Relaxed crystal structures

RaBaAlNbO6 (F-43m), relaxed in r2SCAN:
{"group": "F-43m", "cell": {"a": 8.038}, "sites": [["Ba", "4c", 0.25, 0.25, 0.25], ["Ra", "4d", 0.75, 0.75, 0.75], ["Al", "4a", 0, 0, 0], ["Nb", "4b", 0.5, 0.5, 0.5], ["O", "24f", 0.2483, 0, 0]]}

Ba2AlNbO6 (P63/mmc), relaxed in r2SCAN:
{"group": "P6_3/mmc", "cell": {"a": 5.698, "c": 18.627}, "sites": [["Ba", "2a", 0, 0, 0], ["Ba", "4f", "1/3", "2/3", 0.1443], ["Ba", "2d", "1/3", "2/3", 0.75], ["Al", "4e", 0, 0, 0.1842], ["Nb", "4f", "1/3", "2/3", 0.5656], ["O", "6g", 0.5, 0, 0], ["O", "12k", 0.8343, 0.6686, 0.1227], ["O", "6h", 0.1476, 0.2952, 0.25]]}

Ba2AlNbO6 (Pmc21), relaxed in r2SCAN:
{"group": "Pmc2_1", "cell": {"a": 5.379, "b": 5.405, "c": 10.783}, "sites": [["Ba", "2a", 0, 0.9461, 0.395], ["Ba", "2b", 0.5, 0.9421, 0.1185], ["Al", "2a", 0, 0.4735, 0.1447], ["Nb", "2b", 0.5, 0.4722, 0.3509], ["O", "2a", 0, 0.1521, 0.1483], ["O", "2a", 0, 0.6327, 0.0053], ["O", "2b", 0.5, 0.1298, 0.3624], ["O", "2b", 0.5, 0.6397, 0.495], ["O", "4c", 0.244, 0.5914, 0.2482]]}
